Relaxed surfaces of Ba7Ru8O32 (P1)

Miller indices refer to the conventional cell with roughly a = 7.3 Å, b = 7.8 Å, c = 15.0 Å, alpha = 90.0°, beta = 103.9°, gamma = 90.0°. A slab's termination, or an adsorbate's site, needn't be the most stable one. Unless it was free, the lattice is the bulk crystal's, which may come from another functional.

A (001) slab (7 Ba, 32 O and 8 Ru atoms, net moment 6 μB), relaxed in r2SCAN with the first 22 atoms held:
47
Lattice="7.2439 0 0 -0.1199 7.8214 0 0 0 30.3563" pbc="T T F"
O 1.895 6.467 12.27
O 3.983 1.7 12.35
Ru 2.902 5.12 12.851
Ba 6.516 5.031 13.097
O 1.779 3.821 13.245
O 6.126 7.744 13.169
Ba 1.519 1.125 13.484
Ru 5.133 1.22 13.593
O 3.995 5.529 14.169
O 6.117 2.531 14.287
O 4.042 0.77 14.923
O 1.171 6.764 15.188
O 6.345 5.042 15.942
O 1.287 2.126 16.016
Ru 0.118 6.361 16.567
Ba 3.726 6.473 16.68
O 3.475 3.778 17.008
O 6.253 7.668 16.979
Ba 5.967 2.532 17.11
Ru 2.349 2.466 17.384
O 3.393 1.12 17.775
O 1.268 5.926 17.822
O 6.877 6.767 7.993
O 6.736 2.246 8.652
O 4.557 5.047 8.665
Ru 5.625 6.375 9.146
Ba 1.961 6.434 9.516
O 4.479 7.698 9.504
O 1.768 3.813 9.657
Ba 4.259 2.579 9.867
Ru 0.586 2.514 9.965
O 1.72 1.159 10.307
O 6.638 5.915 10.539
O 6.836 2.732 11.424
O 4.021 4.725 11.536
O 1.189 2.904 18.639
O 5.895 4.568 18.924
O 3.706 6.267 19.527
O 5.923 1.411 19.681
Ru 4.79 5.071 20.219
Ba 1.168 5.041 20.316
O 3.685 3.86 20.781
O 0.697 7.796 20.753
Ru 6.885 1.189 21.08
O 5.891 5.652 21.421
O 0.35 2.705 21.482
O 5.967 0.684 22.402

A (010) slab (14 Ba, 64 O and 16 Ru atoms, net moment 12.2 μB), relaxed in r2SCAN with the first 43 atoms held:
94
Lattice="7.2439 0 0 3.6404 14.5806 0 0 0 31.4055" pbc="T T F"
O 7.663 7.264 12.702
O 5.974 14.529 12.697
O 2.742 2.858 13.047
Ba 2.913 5.702 13.008
O 8.156 10.134 13.039
Ru 6.542 5.95 13.094
Ba 8.547 12.967 13.11
Ru 4.855 13.24 13.141
O 7.636 4.636 13.517
O 5.935 11.977 13.704
O 3.103 8.269 13.872
O 4.908 0.987 13.951
Ru 9.228 9.547 14.335
O 3.768 13.926 14.327
Ru 3.758 2.247 14.373
O 5.536 6.544 14.435
Ba 7.367 2.134 14.486
Ba 5.584 9.405 14.461
O 3.038 10.916 14.621
O 4.812 3.629 14.762
O 8.13 9.115 15.64
O 2.65 1.848 15.685
O 2.522 5.659 15.721
O 7.922 12.802 15.821
O 7.562 3.913 16.587
O 5.995 10.962 16.737
Ba 5.04 5.356 16.927
O 5.082 8.212 16.938
O 6.914 1.065 16.965
Ru 1.41 5.247 17.023
Ru 6.854 12.44 17.111
O 7.504 6.495 17.491
O 5.73 13.655 17.538
O 2.974 10.105 17.843
O 4.807 2.834 17.954
Ru 5.87 1.469 18.307
O 2.394 4.567 18.341
Ru 4.05 8.825 18.256
Ba 7.681 9.067 18.346
Ba 2.244 1.744 18.37
O 7.766 11.905 18.506
O 2.977 7.456 18.618
O 4.717 0.207 18.719
O 2.933 5.505 7.993
O 8.673 12.921 8.261
O 6.733 10.965 8.596
O 7.896 3.805 8.8
O 7.194 0.806 9.25
Ru 1.728 5.148 9.198
Ba 5.37 5.191 9.197
Ru 7.394 12.43 9.241
O 5.321 7.973 9.276
O 6.153 13.58 9.521
O 7.8 6.428 9.569
O 4.949 2.637 9.819
O 3.102 9.91 9.784
Ru 6.042 1.356 10.403
Ru 4.177 8.707 10.399
Ba 7.777 9.001 10.513
Ba 2.359 1.659 10.552
O 2.646 4.474 10.578
O 7.99 11.803 10.767
O 4.873 0.153 10.947
O 3.069 7.415 10.888
O 7.056 1.932 11.739
O 5.231 9.258 11.708
O 5.433 5.542 11.779
O 3.815 12.721 11.864
O 6.984 1.861 19.638
O 5.179 9.155 19.584
O 5.392 5.532 19.697
O 5.927 14.328 20.35
O 7.612 7.327 20.427
O 3.944 12.141 20.414
O 2.387 2.924 20.832
Ba 2.781 5.824 20.824
O 7.81 10.331 20.843
Ba 8.47 13.066 20.932
Ru 6.368 6.203 21.007
Ru 4.84 13.348 21.324
O 7.448 4.987 21.746
O 2.687 8.442 21.82
O 4.565 1.126 21.928
O 5.239 7.016 22.076
Ba 5.061 9.827 22.079
O 3.594 14.3 22.136
Ru 3.393 2.419 22.23
Ba 7.013 2.433 22.173
Ru 8.684 9.631 22.238
O 5.938 12.409 22.356
O 4.392 3.861 22.478
O 9.644 11.02 22.761
O 7.438 9.164 23.355
O 2.192 2.112 23.458

A (10-1) slab (14 Ba, 64 O and 16 Ru atoms, net moment 12.3 μB), relaxed in r2SCAN with the first 42 atoms held:
94
Lattice="7.8223 0 0 -0.2039 15.0179 0 0 0 30.7528" pbc="T T F"
O 4.679 8.132 12.379
O 4.774 0.675 12.481
Ru 1.33 2.973 12.889
Ba 2.518 6.463 12.899
Ru 1.141 10.386 12.91
Ba 2.44 14.005 12.896
O 7.628 6.487 13.312
O 7.572 13.965 13.281
O 5.037 5.469 13.55
O 4.944 12.971 13.58
O 2.705 3.731 13.664
O 2.437 11.3 13.718
O 0.028 2.861 13.997
O 7.649 10.236 14.072
Ba 4.931 10.25 14.428
Ru 6.247 13.826 14.437
Ru 6.31 6.314 14.466
Ba 5.132 2.813 14.61
O 2.938 1.077 14.932
O 2.734 8.64 14.981
O 5.999 0.301 15.246
O 5.818 7.816 15.24
O 1.987 6.057 15.604
O 1.995 13.556 15.641
O 6.595 5.241 15.821
O 6.634 12.742 15.796
Ru 2.522 0.122 16.349
Ru 2.37 7.563 16.346
Ba 0.99 11.15 16.458
O 3.683 10.99 16.808
O 3.867 3.653 16.954
O 1.161 0.747 17.248
O 6.32 2.49 17.247
O 1.03 8.388 17.185
O 6.326 10.081 17.194
O 3.673 7.499 17.535
O 3.817 0.032 17.551
Ba 6.38 7.316 17.927
Ba 6.304 14.802 17.914
Ru 4.964 10.881 18.012
Ru 5.111 3.4 18.123
O 0.597 13.151 18.556
O 2.774 14.393 8.111
O 2.488 7.228 8.171
O 1.735 4.494 8.573
O 1.794 11.744 8.726
Ru 2.359 5.893 9.292
Ru 2.336 13.288 9.311
Ba 1.177 9.225 9.525
O 3.757 9.376 9.871
O 6.266 0.663 10.125
O 3.678 1.981 10.208
O 6.486 8.339 10.171
O 3.798 5.77 10.321
O 1.071 13.955 10.342
O 1.129 6.625 10.395
O 3.675 13.122 10.472
Ru 5.12 1.61 11.01
Ba 6.465 5.64 11.038
Ru 5.088 9.125 10.952
Ba 6.37 13.124 11.018
O 0.644 11.36 11.508
O 5.815 3.091 11.675
O 0.928 4.135 11.65
O 5.56 10.665 11.703
O 1.648 8.893 12.121
O 1.622 1.448 12.165
O 5.366 12.441 18.739
O 5.608 4.914 18.88
O 0.951 5.891 19.085
O 1.588 10.689 19.233
O 4.504 9.931 19.427
O 4.644 2.414 19.502
Ba 2.468 0.751 19.806
Ba 2.33 8.188 19.842
Ru 1.015 12.185 19.997
O 2.206 3.469 20.282
O 7.581 0.731 20.444
O 4.83 7.216 20.358
O 4.77 14.773 20.401
Ru 1.185 4.893 20.52
O 7.374 8.304 20.526
O 2.347 13.063 20.789
O 7.482 11.892 21.04
O 7.541 4.508 21.35
Ba 4.835 4.634 21.437
Ba 4.897 12.178 21.35
Ru 6.155 0.577 21.502
O 2.297 5.925 21.464
Ru 5.92 8.086 21.507
O 5.475 2.021 22.199
O 5.157 9.519 22.151
O 6.121 14.285 22.647
O 6.058 6.822 22.699

A (100) slab (14 Ba, 64 O and 16 Ru atoms, net moment 13 μB), relaxed in r2SCAN with the first 46 atoms held:
94
Lattice="7.8223 0 0 -0.0929 15.0279 0 0 0 30.9936" pbc="T T F"
O 0.028 0.737 12.228
O 2.845 13.751 12.22
O 2.705 1.662 12.341
Ru 5.075 7.702 12.502
Ba 5.132 0.408 12.747
Ba 2.518 4.434 12.943
Ru 2.429 12.244 13.025
O 5.037 3.251 13.053
O 7.628 4.262 13.32
O 4.679 6.153 13.264
O 1.639 6.967 13.379
O 5.467 8.714 13.888
O 0.708 9.453 14.045
O 3.724 11.602 14.045
O 1.068 12.376 14.113
Ru 6.31 3.569 14.258
Ba 6.415 11.213 14.25
Ru 1.141 7.897 14.789
O 6.227 13.917 14.927
O 6.595 1.987 14.954
O 1.987 2.81 15.143
O 3.867 0.054 15.212
O 5.818 4.535 15.645
O 7.649 7.22 15.745
O 2.734 5.384 15.802
O 2.437 8.326 15.931
Ba 4.931 7.066 16.067
Ru 5.018 14.311 16.127
Ru 2.37 3.793 16.505
Ba 2.44 11.101 16.469
O 4.944 9.867 16.59
O 7.572 10.886 16.791
O 4.57 12.787 16.893
O 1.583 13.724 16.952
O 5.645 0.251 17.49
O 3.673 3.181 17.525
O 1.03 4.13 17.631
Ru 6.247 10.222 17.747
O 0.843 1.24 17.847
Ba 6.38 2.835 17.786
Ba 0.99 6.911 18.282
Ru 1.126 14.627 18.329
O 6.326 5.622 18.432
O 6.634 8.628 18.441
O 3.683 6.606 18.516
O 1.995 9.42 18.685
O 4.3 1.537 7.938
O 1.728 4.862 8.226
O 6.953 0.474 8.395
Ru 5.457 0.955 9.027
O 2.44 7.481 9.131
Ru 2.337 5.785 9.51
O 4.872 11.669 9.735
O 7.726 12.394 9.748
Ba 2.535 13.006 9.673
O 1.81 0.473 9.917
O 4.673 14.644 9.945
O 5.725 2.123 10.32
O 3.789 5.199 10.331
Ru 6.327 11.892 10.662
O 0.899 3.011 10.825
O 1.104 5.847 10.81
Ba 6.459 4.64 10.932
Ru 1.322 1.38 11.303
Ba 1.064 8.652 11.326
O 6.473 7.309 11.478
O 6.743 10.386 11.509
O 3.723 8.349 11.645
O 2.096 11.203 11.615
O 6.031 12.93 12.06
O 5.867 11.143 19.208
O 7.612 13.939 19.179
O 2.802 11.93 19.257
Ru 4.972 5.968 19.507
O 2.44 14.957 19.479
Ba 4.874 13.714 19.573
Ba 2.357 2.646 19.794
O 4.911 1.542 19.954
Ru 2.375 10.426 20.104
O 4.509 4.45 20.321
O 1.289 5.052 20.516
O 7.516 2.28 20.575
O 5.432 6.926 20.942
O 3.779 9.882 21.005
O 0.78 7.666 21.06
Ba 6.467 9.355 21.065
O 0.936 10.678 21.071
Ru 6.072 1.591 21.328
O 6.073 14.928 21.75
Ru 1.127 6.138 21.911
O 5.337 2.587 22.598
Ba 5.057 5.092 22.832
O 2.638 6.119 22.814
O 7.561 5.728 22.923

A (010) slab (14 Ba, 64 O and 16 Ru atoms, net moment 12.2 μB), relaxed in r2SCAN with the first 43 atoms held:
94
Lattice="7.2439 0 0 3.6404 14.5806 0 0 0 31.4368" pbc="T T F"
O 7.562 3.913 12.687
O 5.995 10.962 12.837
Ba 5.04 5.356 13.027
O 5.082 8.212 13.038
O 6.914 1.065 13.066
Ru 1.41 5.247 13.123
Ru 6.854 12.44 13.211
O 7.504 6.495 13.591
O 5.73 13.655 13.638
O 2.974 10.105 13.943
O 4.807 2.834 14.054
Ru 5.87 1.469 14.408
O 2.394 4.567 14.441
Ru 4.05 8.825 14.356
Ba 7.681 9.067 14.446
Ba 2.244 1.744 14.471
O 7.766 11.905 14.606
O 2.977 7.456 14.718
O 4.717 0.207 14.819
O 6.995 1.859 15.716
O 5.3 5.622 15.721
O 5.169 9.185 15.674
O 3.68 12.782 15.807
O 2.214 0.028 16.619
O 7.543 7.344 16.623
Ba 2.793 5.782 16.929
O 2.622 2.938 16.969
Ru 6.422 6.03 17.016
O 8.036 10.214 16.96
Ba 8.427 13.047 17.031
Ru 4.735 13.32 17.063
O 7.516 4.716 17.438
O 5.815 12.057 17.626
O 2.983 8.349 17.793
O 4.788 1.067 17.872
O 3.648 14.006 18.248
Ru 3.638 2.327 18.294
Ru 9.108 9.627 18.256
Ba 7.247 2.214 18.407
O 5.416 6.624 18.356
Ba 5.464 9.485 18.382
O 2.919 10.996 18.543
O 4.692 3.709 18.683
O 5.355 5.793 7.957
O 6.419 13.47 7.978
O 4.075 11.696 8.436
O 7.696 7.363 8.952
Ru 5.099 12.998 8.999
O 7.77 10.216 9.103
O 2.585 2.858 9.238
Ba 2.899 5.684 9.245
Ru 6.498 6.089 9.242
Ba 8.711 12.747 9.532
O 3.97 14.274 9.49
O 7.524 4.685 9.6
O 2.953 8.282 9.633
O 4.819 0.949 9.936
Ru 8.791 9.254 10.178
O 5.913 12.319 10.413
Ru 3.706 2.218 10.452
Ba 7.333 2.176 10.594
O 5.444 6.603 10.585
Ba 5.147 9.621 10.613
O 4.754 3.609 10.847
O 9.798 10.611 10.803
O 7.859 8.748 11.568
O 2.622 1.774 11.777
O 2.531 5.668 11.823
O 8.022 12.994 12.076
O 7.992 9.173 19.548
O 2.537 1.921 19.619
O 2.377 5.82 19.691
O 7.724 13.021 19.766
O 7.4 4.098 20.396
O 5.979 11.032 20.708
Ba 4.955 5.429 20.832
O 5.189 8.249 20.848
O 6.92 1.17 20.909
Ru 1.347 5.27 21.012
Ru 6.856 12.485 21.146
O 7.49 6.47 21.717
O 2.923 9.817 21.915
O 5.757 13.603 21.857
O 4.873 2.956 21.968
O 2.363 4.354 22.117
Ba 7.609 9.114 22.114
Ba 2.262 1.692 22.217
Ru 5.901 1.554 22.286
Ru 4.146 8.639 22.256
O 7.954 11.853 22.326
O 3.369 7.086 22.519
O 4.693 0.345 22.612
O 7.075 1.871 23.532
O 5.302 9.053 23.491

A (010) slab (21 Ba, 96 O and 24 Ru atoms, net moment 18.4 μB), relaxed in r2SCAN with the first 43 atoms held:
141
Lattice="7.2439 0 0 3.6404 14.5806 0 0 0 39.2578" pbc="T T F"
O 2.214 0.028 16.619
O 7.543 7.344 16.623
Ba 2.793 5.782 16.929
O 2.622 2.938 16.969
Ru 6.422 6.03 17.016
O 8.036 10.214 16.96
Ba 8.427 13.047 17.031
Ru 4.735 13.32 17.063
O 7.516 4.716 17.438
O 5.815 12.057 17.626
O 2.983 8.349 17.793
O 4.788 1.067 17.872
O 3.648 14.006 18.248
Ru 3.638 2.327 18.294
Ru 9.108 9.627 18.256
Ba 7.247 2.214 18.407
O 5.416 6.624 18.356
Ba 5.464 9.485 18.382
O 2.919 10.996 18.543
O 4.692 3.709 18.683
O 2.53 1.928 19.606
O 2.402 5.738 19.642
O 8.01 9.195 19.561
O 7.802 12.882 19.742
O 7.442 3.993 20.508
O 5.875 11.041 20.658
Ba 4.92 5.435 20.848
O 6.794 1.145 20.887
Ru 8.534 5.327 20.944
O 4.962 8.292 20.859
Ru 6.734 12.52 21.032
O 7.384 6.575 21.412
O 5.61 13.735 21.459
O 2.854 10.185 21.764
O 4.687 2.914 21.875
Ru 5.75 1.549 22.229
Ru 3.93 8.905 22.177
Ba 2.124 1.824 22.292
O 2.274 4.647 22.262
Ba 7.562 9.147 22.267
O 7.646 11.984 22.427
O 2.857 7.536 22.539
O 4.597 0.286 22.64
O 5.39 5.888 7.965
O 6.528 13.493 8.026
O 4.247 11.692 8.639
O 7.74 7.443 8.951
Ru 5.233 13.073 9.096
O 2.611 2.886 9.218
Ru 6.545 6.166 9.24
O 7.826 10.277 9.16
Ba 2.953 5.715 9.285
O 4.063 14.335 9.516
O 7.572 4.754 9.556
O 3.001 8.326 9.606
Ba 8.823 12.781 9.647
O 4.863 1.003 9.954
Ru 8.836 9.261 10.197
Ru 3.732 2.266 10.444
O 6.081 12.487 10.535
Ba 7.367 2.256 10.564
O 5.509 6.652 10.604
Ba 5.188 9.706 10.602
O 4.739 3.697 10.813
O 9.839 10.592 10.878
O 7.91 8.691 11.563
O 2.642 1.829 11.765
O 2.518 5.767 11.866
O 8.264 12.951 12.237
O 7.578 4.001 12.619
O 6.252 10.936 12.765
O 6.901 1.102 12.979
Ba 5.047 5.393 13.042
O 4.991 8.3 13.01
Ru 1.415 5.306 13.17
Ru 6.937 12.494 13.229
O 5.722 13.66 13.53
O 7.47 6.489 13.696
O 4.821 2.849 14.008
O 2.899 10.108 14.047
Ru 5.884 1.48 14.359
O 2.378 4.536 14.446
Ru 3.978 8.805 14.388
Ba 7.607 9.096 14.388
Ba 2.271 1.723 14.457
O 2.942 7.387 14.675
O 4.728 0.23 14.802
O 7.596 11.946 14.758
O 7.011 1.858 15.669
O 5.291 5.619 15.727
O 5.136 9.119 15.684
O 3.687 12.784 15.801
O 6.874 1.934 23.539
O 5.168 5.755 23.531
O 5.055 9.275 23.486
O 3.569 12.883 23.661
O 2.109 0.128 24.471
O 7.43 7.453 24.464
O 2.483 3.018 24.805
Ba 2.674 5.86 24.765
Ru 6.31 6.127 24.822
O 7.925 10.312 24.756
Ba 8.308 13.121 24.868
Ru 4.625 13.421 24.918
O 7.394 4.785 25.171
O 2.913 8.44 25.53
O 5.703 12.145 25.465
O 4.685 1.157 25.673
Ru 8.997 9.668 26.025
Ru 3.499 2.373 26.112
O 3.543 14.097 26.114
Ba 7.122 2.319 26.217
O 5.308 6.664 26.191
Ba 5.354 9.581 26.195
O 10.001 11.051 26.417
O 4.507 3.771 26.56
O 7.889 9.163 27.308
O 2.401 1.937 27.431
O 2.24 5.974 27.511
O 7.615 13.163 27.599
O 7.258 4.234 28.154
O 5.918 11.119 28.5
O 6.81 1.301 28.733
Ba 4.816 5.513 28.667
O 5.074 8.34 28.655
Ru 8.453 5.376 28.813
Ru 6.761 12.585 28.97
O 7.363 6.553 29.567
O 2.83 9.918 29.737
O 5.642 13.665 29.708
O 4.769 3.056 29.85
O 2.234 4.427 29.883
Ba 7.519 9.207 29.89
Ba 2.148 1.764 30.036
Ru 5.789 1.639 30.122
Ru 4.051 8.738 30.075
O 7.865 11.945 30.141
O 4.579 0.421 30.403
O 3.267 7.191 30.355
O 5.224 9.156 31.292
O 6.967 1.913 31.375

A (101) slab (14 Ba, 64 O and 16 Ru atoms, net moment 12.6 μB), relaxed in r2SCAN with the first 42 atoms held:
94
Lattice="7.8223 0 0 0.0181 18.1952 0 0 0 26.2182" pbc="T T F"
O 5.467 5.574 10.781
O 5.906 10.129 10.785
O 5.663 14.57 10.834
O 0.708 6.194 11.211
O 2.845 10.864 11.187
Ru 2.37 0.024 11.293
O 2.734 1.762 11.259
Ru 1.141 4.471 11.295
Ru 2.429 9.163 11.348
Ru 1.237 13.646 11.356
O 0.861 15.345 11.545
O 7.649 3.478 11.916
O 3.724 8.176 12.041
O 7.757 12.718 11.972
O 3.692 17.26 11.998
Ba 6.415 7.738 12.079
Ba 6.399 16.84 12.105
Ba 4.931 3.212 12.153
Ba 5.039 12.215 12.324
O 1.068 8.864 12.401
O 2.612 13.528 12.433
O 2.437 4.426 12.514
O 1.048 18.094 12.463
O 4.944 5.593 13.718
O 6.227 9.971 13.748
O 4.944 14.719 13.704
O 6.326 0.967 13.777
Ba 0.99 2.213 14.137
Ba 2.44 6.778 14.083
Ba 2.425 15.852 14.059
O 3.683 1.841 14.235
O 7.572 6.455 14.297
O 7.535 15.548 14.34
O 3.774 10.935 14.461
Ru 4.964 0.842 14.915
O 6.634 3.735 14.947
Ru 6.247 5.474 14.922
Ru 6.218 14.547 14.938
Ru 5.018 9.871 15.007
O 6.502 12.818 14.969
O 4.586 17.314 15.02
O 4.57 8.17 15.125
O 4.858 0.751 8.072
O 6.55 5.275 8.105
O 4.869 9.889 8.066
O 6.876 14.029 8.328
O 3.713 6.05 8.427
O 7.669 1.479 8.465
Ba 2.545 1.978 8.533
O 7.706 10.61 8.469
O 4.218 15.198 8.458
Ba 1.025 6.625 8.591
Ba 2.548 11.178 8.559
Ru 6.286 0.61 9.057
Ru 5.101 5.204 9.078
Ru 6.285 9.792 9.085
Ru 5.398 14.194 9.132
O 4.599 3.504 9.311
O 6.758 8.074 9.289
O 4.709 12.58 9.327
O 6.641 17.116 9.299
O 1.57 4.192 9.596
O 2.109 8.756 9.632
O 2.021 17.86 9.634
O 1.727 13.349 9.726
O 5.933 1.083 10.723
O 2.045 4.29 15.433
O 1.349 17.918 15.495
O 1.241 8.706 16.359
O 5.323 1.224 16.606
O 5.857 5.745 16.627
O 2.947 15.069 16.564
O 5.575 10.127 16.703
O 5.903 14.836 16.664
O 0.627 1.905 16.897
O 2.84 6.359 16.861
Ru 2.359 4.663 17.14
Ru 0.976 0.165 17.176
Ba 6.602 12.377 17.611
Ba 6.415 3.36 17.67
Ba 4.731 16.938 17.74
O 3.75 3.859 17.839
Ba 4.736 7.858 17.798
O 3.888 12.594 17.77
O 7.388 17.624 17.863
Ru 0.893 8.854 18.038
Ru 2.833 13.968 17.959
O 0.907 4.629 18.107
O 1.159 13.561 18.206
O 2.43 18.184 18.154
O 7.375 7.835 18.486
O 0.396 10.47 18.452
O 2.37 8.527 18.903
O 3.561 14.976 19.2
